Relaxed structures from a DFT study of these cases:
- pseudomorphic Al on Nb(100)
- Al (Fm-3m)

They can include metastable forms and reference structures, such as a clean host or a free molecule. Learned potentials proposed many of the starting structures, and made any amorphous part.

Whole layers (AlNb10), relaxed in r2SCAN+rVV10 with the first 2 atoms held:
11
Lattice="3.2937 0 0 0 3.2937 0 0 0 36.8" pbc="T T F"
Nb 0 0 2
Nb 1.647 1.647 3.647
Nb 0 0 5.249
Nb 1.647 1.647 6.945
Nb 0.001 0.001 8.582
Nb 1.649 1.649 10.229
Nb 0.002 0.002 11.866
Nb 1.649 1.649 13.56
Nb 0.003 0.003 15.167
Nb 1.65 1.65 16.763
Al 0.003 0.003 18.191

Whole layers (AlNb10), relaxed in PBEsol with the first 2 atoms held:
11
Lattice="3.2714 0 0 0 3.2714 0 0 0 36.5509" pbc="T T F"
Nb 0 0 1.986
Nb 1.636 1.636 3.622
Nb 0.001 0.001 5.214
Nb 1.638 1.638 6.899
Nb 0.004 0.004 8.522
Nb 1.641 1.641 10.163
Nb 0.006 0.006 11.786
Nb 1.643 1.643 13.465
Nb 0.008 0.008 15.063
Nb 1.644 1.644 16.644
Al 0.009 0.009 18.085

Whole layers (AlNb10), relaxed in rev-vdW-DF2 with the first 2 atoms held:
11
Lattice="3.2925 0 0 0 3.2925 0 0 0 36.7867" pbc="T T F"
Nb 0 0 1.999
Nb 1.646 1.646 3.646
Nb 0 0 5.251
Nb 1.648 1.648 6.945
Nb 0.003 0.003 8.578
Nb 1.651 1.651 10.23
Nb 0.005 0.005 11.863
Nb 1.653 1.653 13.551
Nb 0.008 0.008 15.161
Nb 1.654 1.654 16.753
Al 0.008 0.008 18.205

Whole layers (AlNb10), relaxed in RPBE with the first 2 atoms held:
11
Lattice="3.3291 0 0 0 3.3291 0 0 0 37.1956" pbc="T T F"
Nb 0 0 2.022
Nb 1.665 1.665 3.686
Nb 0 0 5.305
Nb 1.664 1.664 7.018
Nb 3.329 3.329 8.669
Nb 1.664 1.664 10.337
Nb 3.328 3.328 11.988
Nb 1.664 1.664 13.698
Nb 3.328 3.328 15.323
Nb 1.664 1.664 16.931
Al 3.329 3.329 18.374

Whole layers (Al2Nb10), relaxed in r2SCAN+rVV10 with the first 2 atoms held:
12
Lattice="3.2937 0 0 0 3.2937 0 0 0 36.8" pbc="T T F"
Nb 0 0 2
Nb 1.647 1.647 3.647
Nb 3.292 3.292 5.249
Nb 1.64 1.64 6.946
Nb 3.277 3.277 8.577
Nb 1.622 1.622 10.234
Nb 3.261 3.261 11.862
Nb 1.609 1.609 13.541
Nb 3.254 3.254 15.18
Nb 1.606 1.606 16.723
Al 3.252 3.252 18.248
Al 1.605 1.605 19.771

Whole layers (Al2Nb10), relaxed in PBEsol with the first 2 atoms held:
12
Lattice="3.2714 0 0 0 3.2714 0 0 0 36.5509" pbc="T T F"
Nb 0 0 1.986
Nb 1.636 1.636 3.622
Nb 0 0 5.213
Nb 1.637 1.637 6.899
Nb 0.003 0.003 8.516
Nb 1.64 1.64 10.164
Nb 0.006 0.006 11.778
Nb 1.643 1.643 13.445
Nb 0.007 0.007 15.072
Nb 1.644 1.644 16.61
Al 0.008 0.008 18.128
Al 1.644 1.644 19.691

Whole layers (Al2Nb10), relaxed in rev-vdW-DF2 with the first 2 atoms held:
12
Lattice="3.2925 0 0 0 3.2925 0 0 0 36.7867" pbc="T T F"
Nb 0 0 1.999
Nb 1.646 1.646 3.646
Nb 0 0 5.25
Nb 1.648 1.648 6.944
Nb 0.003 0.003 8.572
Nb 1.65 1.65 10.232
Nb 0.004 0.004 11.856
Nb 1.651 1.651 13.533
Nb 0.005 0.005 15.17
Nb 1.651 1.651 16.718
Al 0.005 0.005 18.245
Al 1.651 1.651 19.845

Whole layers (Al2Nb10), relaxed in RPBE with the first 2 atoms held:
12
Lattice="3.3291 0 0 0 3.3291 0 0 0 37.1956" pbc="T T F"
Nb 0 0 2.022
Nb 1.665 1.665 3.686
Nb 3.328 3.328 5.305
Nb 1.659 1.659 7.018
Nb 3.317 3.317 8.664
Nb 1.647 1.647 10.34
Nb 3.307 3.307 11.983
Nb 1.639 1.639 13.68
Nb 3.301 3.301 15.336
Nb 1.636 1.636 16.895
Al 3.3 3.3 18.433
Al 1.635 1.635 20.011

Whole layers (Al3Nb10), relaxed in r2SCAN+rVV10 with the first 2 atoms held:
13
Lattice="3.2937 0 0 0 3.2937 0 0 0 36.8" pbc="T T F"
Nb 0 0 2
Nb 1.647 1.647 3.647
Nb 3.292 3.292 5.249
Nb 1.643 1.643 6.946
Nb 3.286 3.286 8.582
Nb 1.637 1.637 10.23
Nb 3.282 3.282 11.866
Nb 1.634 1.634 13.536
Nb 3.28 3.28 15.168
Nb 1.633 1.633 16.703
Al 3.28 3.28 18.225
Al 1.633 1.633 19.7
Al 3.28 3.28 21.222

Whole layers (Al3Nb10), relaxed in PBEsol with the first 2 atoms held:
13
Lattice="3.2714 0 0 0 3.2714 0 0 0 36.5509" pbc="T T F"
Nb 0 0 1.986
Nb 1.636 1.636 3.622
Nb 0 0 5.214
Nb 1.635 1.635 6.899
Nb 3.269 3.269 8.521
Nb 1.632 1.632 10.161
Nb 3.267 3.267 11.785
Nb 1.63 1.63 13.445
Nb 3.265 3.265 15.065
Nb 1.629 1.629 16.599
Al 3.265 3.265 18.113
Al 1.629 1.629 19.615
Al 3.264 3.264 21.177

Whole layers (Al3Nb10), relaxed in rev-vdW-DF2 with the first 2 atoms held:
13
Lattice="3.2925 0 0 0 3.2925 0 0 0 36.7867" pbc="T T F"
Nb 0 0 1.999
Nb 1.646 1.646 3.646
Nb 0 0 5.25
Nb 1.646 1.646 6.945
Nb 3.291 3.291 8.576
Nb 1.644 1.644 10.228
Nb 3.29 3.29 11.861
Nb 1.643 1.643 13.53
Nb 3.288 3.288 15.163
Nb 1.641 1.641 16.706
Al 3.288 3.288 18.228
Al 1.641 1.641 19.739
Al 3.287 3.287 21.33

Whole layers (Al3Nb10), relaxed in RPBE with the first 2 atoms held:
13
Lattice="3.3291 0 0 0 3.3291 0 0 0 37.1956" pbc="T T F"
Nb 0 0 2.022
Nb 1.665 1.665 3.686
Nb 0 0 5.305
Nb 1.665 1.665 7.018
Nb 0.002 0.002 8.669
Nb 1.668 1.668 10.337
Nb 0.006 0.006 11.989
Nb 1.672 1.672 13.675
Nb 0.008 0.008 15.327
Nb 1.673 1.673 16.878
Al 0.008 0.008 18.412
Al 1.673 1.673 19.923
Al 0.008 0.008 21.488

Whole layers (AlNb10), relaxed in r2SCAN+rVV10 with the first 2 atoms held:
11
Lattice="3.2937 0 0 0 3.2937 0 0 0 36.8" pbc="T T F"
Nb 0 0 2
Nb 1.647 1.647 3.647
Nb 3.293 3.293 5.242
Nb 1.646 1.646 6.95
Nb 3.292 3.292 8.583
Nb 1.645 1.645 10.213
Nb 3.291 3.291 11.883
Nb 1.644 1.644 13.517
Nb 3.291 3.291 15.127
Al 1.644 1.644 16.558
Nb 3.291 3.291 17.997

Whole layers (AlNb10), relaxed in PBEsol with the first 2 atoms held:
11
Lattice="3.2714 0 0 0 3.2714 0 0 0 36.5509" pbc="T T F"
Nb 0 0 1.986
Nb 1.636 1.636 3.622
Nb 0 0 5.205
Nb 1.635 1.635 6.901
Nb 3.271 3.271 8.523
Nb 1.635 1.635 10.144
Nb 3.27 3.27 11.804
Nb 1.634 1.634 13.427
Nb 3.27 3.27 15.021
Al 1.634 1.634 16.458
Nb 3.27 3.27 17.883

Whole layers (AlNb10), relaxed in rev-vdW-DF2 with the first 2 atoms held:
11
Lattice="3.2925 0 0 0 3.2925 0 0 0 36.7867" pbc="T T F"
Nb 0 0 1.999
Nb 1.646 1.646 3.646
Nb 0 0 5.242
Nb 1.646 1.646 6.946
Nb 3.292 3.292 8.579
Nb 1.645 1.645 10.212
Nb 3.291 3.291 11.879
Nb 1.645 1.645 13.515
Nb 3.291 3.291 15.121
Al 1.644 1.644 16.561
Nb 3.291 3.291 17.989

Whole layers (AlNb10), relaxed in RPBE with the first 2 atoms held:
11
Lattice="3.3291 0 0 0 3.3291 0 0 0 37.1956" pbc="T T F"
Nb 0 0 2.022
Nb 1.665 1.665 3.686
Nb 0 0 5.298
Nb 1.664 1.664 7.02
Nb 3.329 3.329 8.67
Nb 1.664 1.664 10.32
Nb 3.328 3.328 12.004
Nb 1.663 1.663 13.66
Nb 3.328 3.328 15.289
Al 1.663 1.663 16.727
Nb 3.328 3.328 18.158
